Relaxed structures: Sn3Sb4

In Sn3Sb4, one Sn atom in 18 (site 1 of 3) was replaced by Ga or Bi. All runs used one cell of 42 atoms, in which the atoms and the lattice relaxed.

Sn3Sb4 (C2/m), relaxed in PBEsol:
{"group": "C2/m", "cell": {"a": 7.499, "b": 4.312, "c": 25.023, "beta": 95.56}, "sites": [["Sb", "4i", 0.0326, 0.5, 0.6047], ["Sb", "4i", 0.0347, 0, 0.1046], ["Sb", "4i", 0.1823, 0, 0.5397], ["Sb", "4i", 0.2498, 0, 0.7493], ["Sn", "4i", 0.1026, 0, 0.3167], ["Sn", "4i", 0.1083, 0.5, 0.8215], ["Sn", "4i", 0.1807, 0.5, 0.0395]]}

Sn3Sb4 (C2/m), relaxed in r2SCAN:
{"group": "C2/m", "cell": {"a": 7.609, "b": 4.356, "c": 25.314, "beta": 95.45}, "sites": [["Sb", "4i", 0.0315, 0.5, 0.6041], ["Sb", "4i", 0.0325, 0, 0.1036], ["Sb", "4i", 0.1866, 0, 0.5422], ["Sb", "4i", 0.2465, 0.5, 0.2499], ["Sn", "4i", 0.094, 0, 0.3132], ["Sn", "4i", 0.1152, 0.5, 0.823], ["Sn", "4i", 0.1802, 0.5, 0.0402]]}

Sn3Sb4 (C2/m), relaxed in HSE06:
{"group": "C2/m", "cell": {"a": 7.575, "b": 4.357, "c": 25.256, "beta": 95.54}, "sites": [["Sb", "4i", 0.0332, 0.5, 0.6035], ["Sb", "4i", 0.0332, 0, 0.1033], ["Sb", "4i", 0.1836, 0, 0.5429], ["Sb", "4i", 0.2478, 0.5, 0.2498], ["Sn", "4i", 0.0986, 0, 0.3122], ["Sn", "4i", 0.1123, 0.5, 0.8231], ["Sn", "4i", 0.1801, 0.5, 0.0409]]}

Ga substituting for Sn (site 1 of 3) in Sn3Sb4 (C2/m), 1 in 18, relaxed in PBEsol:
42
Lattice="0.0052 -7.4533 -0.0008 -6.4573 -3.7222 0.0008 2.1587 -1.2463 -24.9029" pbc="T T T"
Sn 0.038 -7.472 -23.872
Sn -4.297 -7.418 -23.872
Sn -2.176 -3.745 -23.872
Sb -2.144 -8.697 -22.29
Sb 0.007 -4.97 -22.29
Sb -4.301 -4.967 -22.217
Sn -4.298 -9.86 -20.372
Sn -2.078 -6.251 -20.373
Sn -0.062 -2.524 -20.372
Sb 0.088 -7.501 -18.595
Sb -4.299 -7.355 -18.592
Sb -2.232 -3.775 -18.592
Sn -2.148 -8.695 -17.027
Ga -4.304 -4.965 -16.999
Sn 0.003 -4.968 -17.027
Sb -4.291 -10.008 -15.124
Sb -2.197 -6.182 -15.12
Sb 0.07 -2.455 -15.124
Sb -4.301 -7.498 -13.504
Sb -0.033 -7.431 -13.503
Sb -2.109 -3.702 -13.504
Sb -2.144 -8.696 -11.492
Sb -4.297 -4.969 -11.525
Sb 0.007 -4.971 -11.492
Sb -4.304 -9.948 -9.885
Sb -2.163 -6.201 -9.885
Sb 0.011 -2.474 -9.885
Sn -4.297 -7.457 -7.91
Sn 0.008 -7.455 -7.904
Sn -2.143 -3.726 -7.91
Sb -2.149 -8.696 -6.26
Sb -4.299 -4.968 -6.266
Sb 0.004 -4.966 -6.26
Sn -4.302 -9.94 -4.449
Sn -2.144 -6.212 -4.45
Sn 0.005 -2.48 -4.449
Sb -4.301 -7.452 -2.598
Sb 0.005 -7.453 -2.591
Sb -2.149 -3.725 -2.598
Sn -2.154 -8.698 -0.969
Sn -4.296 -4.97 -0.97
Sn 0.003 -4.961 -0.969

Ga substituting for Sn (site 1 of 3) in Sn3Sb4 (C2/m), 1 in 18, relaxed in r2SCAN:
42
Lattice="0.0116 -7.5355 0.004 -6.5317 -3.7577 -0.004 2.1581 -1.246 -25.2542" pbc="T T T"
Sn -4.366 -7.495 -24.193
Sn 0.016 -7.538 -24.19
Sn -2.212 -3.765 -24.193
Sb -2.192 -8.772 -22.63
Sb -4.378 -5.001 -22.598
Sb -0.019 -5.009 -22.63
Sn -4.37 -9.962 -20.679
Sn -2.135 -6.296 -20.68
Sn -0.078 -2.528 -20.679
Sb 0.039 -7.551 -18.896
Sb -4.372 -7.445 -18.893
Sb -2.258 -3.785 -18.893
Ga -4.397 -4.99 -17.353
Sn -2.204 -8.766 -17.338
Sn -0.03 -5.001 -17.338
Sb -4.347 -10.089 -15.321
Sb -2.206 -6.255 -15.31
Sb 0.044 -2.484 -15.321
Sb -4.372 -7.55 -13.752
Sb -2.167 -3.731 -13.752
Sb -0.04 -7.506 -13.743
Sb -2.162 -8.791 -11.594
Sb -4.343 -5.021 -11.605
Sb 0.012 -5.026 -11.594
Sb -4.361 -10.039 -10.032
Sb -2.192 -6.263 -10.032
Sb -0.007 -2.497 -10.032
Sn -4.331 -7.538 -7.93
Sn 0.028 -7.545 -7.926
Sn -2.158 -3.773 -7.93
Sb -2.165 -8.788 -6.328
Sb -4.351 -5.017 -6.333
Sb 0.008 -5.024 -6.328
Sn -4.338 -10.044 -4.475
Sn -2.161 -6.281 -4.476
Sn 0.01 -2.515 -4.475
Sb -4.348 -7.528 -2.614
Sb 0.01 -7.535 -2.617
Sb -2.175 -3.763 -2.614
Sn -2.174 -8.783 -1.005
Sn -4.359 -5.012 -1.011
Sn -0.001 -5.019 -1.005

Ga substituting for Sn (site 1 of 3) in Sn3Sb4 (C2/m), 1 in 18, relaxed in HSE06:
42
Lattice="0.0048 -7.5357 0.0042 -6.5285 -3.7637 -0.0042 2.1535 -1.2433 -25.1365" pbc="T T T"
Sn -4.368 -7.491 -24.066
Sn 0.015 -7.542 -24.062
Sn -2.22 -3.771 -24.066
Sb -2.196 -8.775 -22.541
Sb -4.376 -5.007 -22.498
Sb -0.022 -5.01 -22.541
Sn -4.368 -9.954 -20.579
Sn -2.119 -6.309 -20.581
Sn -0.087 -2.54 -20.579
Sb 0.038 -7.555 -18.812
Sb -4.369 -7.455 -18.813
Sb -2.252 -3.789 -18.813
Sn -2.197 -8.775 -17.282
Ga -4.379 -5.005 -17.266
Sn -0.023 -5.009 -17.282
Sb -4.357 -10.082 -15.23
Sb -2.213 -6.255 -15.226
Sb 0.029 -2.485 -15.23
Sb -4.369 -7.553 -13.702
Sb -0.04 -7.51 -13.695
Sb -2.168 -3.739 -13.702
Sb -2.176 -8.788 -11.524
Sb -4.353 -5.019 -11.537
Sb -0.001 -5.021 -11.524
Sb -4.364 -10.043 -10.002
Sb -2.193 -6.267 -10.002
Sb -0.008 -2.499 -10.002
Sn -4.346 -7.534 -7.868
Sn 0.009 -7.538 -7.865
Sn -2.172 -3.768 -7.868
Sb -2.176 -8.787 -6.301
Sb -4.357 -5.017 -6.305
Sb -0.002 -5.022 -6.301
Sn -4.351 -10.046 -4.445
Sn -2.168 -6.281 -4.447
Sn 0.001 -2.508 -4.445
Sb -4.353 -7.531 -2.6
Sb 0 -7.533 -2.605
Sb -2.179 -3.764 -2.6
Sn -2.181 -8.786 -1.018
Sn -4.359 -5.017 -1.024
Sn -0.006 -5.017 -1.018

Bi substituting for Sn (site 1 of 3) in Sn3Sb4 (C2/m), 1 in 18, relaxed in PBEsol:
42
Lattice="0.0137 -7.49 0.0126 -6.4934 -3.7331 -0.0126 2.0959 -1.2101 -24.8832" pbc="T T T"
Sn -4.384 -7.463 -23.936
Sn -0.056 -7.45 -23.923
Sn -2.208 -3.695 -23.936
Sb -2.215 -8.694 -22.285
Sb -4.383 -4.952 -22.325
Sb -0.058 -4.958 -22.285
Sn -4.391 -9.97 -20.496
Sn -2.256 -6.18 -20.484
Sn -0.041 -2.435 -20.496
Sb -4.372 -7.507 -18.693
Sb -0.082 -7.435 -18.68
Sb -2.164 -3.683 -18.693
Sn -2.229 -8.69 -16.997
Bi -4.397 -4.943 -17.016
Sn -0.068 -4.948 -16.997
Sb -4.342 -9.931 -15.013
Sb -2.16 -6.235 -15.024
Sb -0.05 -2.497 -15.013
Sb -0.033 -7.463 -13.383
Sb -4.381 -7.423 -13.397
Sb -2.242 -3.717 -13.397
Sb -2.16 -8.728 -11.433
Sb -4.34 -4.976 -11.431
Sb -0.001 -4.989 -11.433
Sb -4.362 -9.945 -9.808
Sb -2.198 -6.213 -9.809
Sb -0.048 -2.473 -9.808
Sn -4.317 -7.484 -7.872
Sn 0.016 -7.491 -7.865
Sn -2.157 -3.743 -7.872
Sb -2.168 -8.722 -6.221
Sb -4.345 -4.973 -6.236
Sb -0.01 -4.984 -6.221
Sn -4.312 -9.972 -4.434
Sn -2.163 -6.233 -4.437
Sn 0 -2.503 -4.434
Sb -4.324 -7.477 -2.606
Sb 0.008 -7.486 -2.598
Sb -2.166 -3.74 -2.606
Sn -2.156 -8.727 -0.98
Sn -4.343 -4.975 -0.989
Sn 0 -4.992 -0.98

Bi substituting for Sn (site 1 of 3) in Sn3Sb4 (C2/m), 1 in 18, relaxed in r2SCAN:
42
Lattice="0.0091 -7.5894 0.013 -6.5772 -3.7868 -0.013 2.1203 -1.2241 -25.158" pbc="T T T"
Sn -4.458 -7.555 -24.186
Sn -0.078 -7.539 -24.176
Sn -2.254 -3.738 -24.186
Sb -2.26 -8.806 -22.556
Sb -4.457 -5.011 -22.587
Sb -0.072 -5.016 -22.556
Sn -4.483 -10.08 -20.774
Sn -2.321 -6.244 -20.764
Sn -0.08 -2.454 -20.774
Sb -4.45 -7.594 -18.915
Sb -0.103 -7.525 -18.896
Sb -2.216 -3.726 -18.915
Sn -2.291 -8.792 -17.278
Bi -4.485 -4.995 -17.309
Sn -0.099 -4.996 -17.278
Sb -4.4 -10.07 -15.159
Sb -2.191 -6.319 -15.164
Sb -0.047 -2.531 -15.159
Sb -0.048 -7.556 -13.598
Sb -4.449 -7.526 -13.609
Sb -2.275 -3.76 -13.609
Sb -2.185 -8.851 -11.486
Sb -4.385 -5.053 -11.489
Sb 0.005 -5.058 -11.486
Sb -4.425 -10.082 -9.929
Sb -2.229 -6.297 -9.929
Sb -0.049 -2.503 -9.929
Sn -4.347 -7.602 -7.868
Sn 0.041 -7.608 -7.856
Sn -2.158 -3.811 -7.868
Sb -2.184 -8.853 -6.266
Sb -4.38 -5.056 -6.284
Sb 0.007 -5.059 -6.266
Sn -4.345 -10.116 -4.45
Sn -2.167 -6.333 -4.454
Sn 0.02 -2.556 -4.45
Sb -4.373 -7.589 -2.609
Sb 0.011 -7.59 -2.592
Sb -2.183 -3.795 -2.609
Sn -2.181 -8.85 -1.009
Sn -4.388 -5.051 -1.026
Sn 0.005 -5.062 -1.009

Bi substituting for Sn (site 1 of 3) in Sn3Sb4 (C2/m), 1 in 18, relaxed in HSE06:
42
Lattice="0.0058 -7.5679 0.0026 -6.5569 -3.779 -0.0026 2.1724 -1.2542 -25.1889" pbc="T T T"
Sn -4.387 -7.574 -24.196
Sn -0.03 -7.548 -24.198
Sn -2.185 -3.761 -24.196
Sb -2.199 -8.816 -22.588
Sb -4.389 -5.031 -22.616
Sb -0.016 -5.035 -22.588
Sn -4.395 -10.11 -20.815
Sn -2.247 -6.267 -20.809
Sn 0.007 -2.486 -20.815
Sb -4.387 -7.6 -18.931
Sb -0.053 -7.534 -18.924
Sb -2.163 -3.747 -18.931
Bi -4.395 -5.027 -17.367
Sn -2.21 -8.811 -17.328
Sn -0.026 -5.028 -17.328
Sb -4.372 -10.058 -15.161
Sb -2.168 -6.313 -15.161
Sb -0.027 -2.532 -15.161
Sb 0.003 -7.566 -13.637
Sb -4.386 -7.54 -13.642
Sb -2.215 -3.778 -13.642
Sb -2.175 -8.831 -11.48
Sb -4.366 -5.044 -11.471
Sb 0.009 -5.048 -11.48
Sb -4.373 -10.079 -9.957
Sb -2.182 -6.305 -9.955
Sb -0.009 -2.52 -9.957
Sn -4.354 -7.574 -7.845
Sn 0.018 -7.575 -7.838
Sn -2.169 -3.789 -7.845
Sb -2.176 -8.833 -6.272
Sb -4.358 -5.048 -6.282
Sb 0.011 -5.045 -6.272
Sn -4.354 -10.088 -4.454
Sn -2.174 -6.309 -4.454
Sn 0.008 -2.532 -4.454
Sb -4.361 -7.569 -2.605
Sb 0.008 -7.569 -2.588
Sb -2.176 -3.786 -2.605
Sn -2.179 -8.83 -1.038
Sn -4.368 -5.043 -1.042
Sn 0.006 -5.045 -1.038
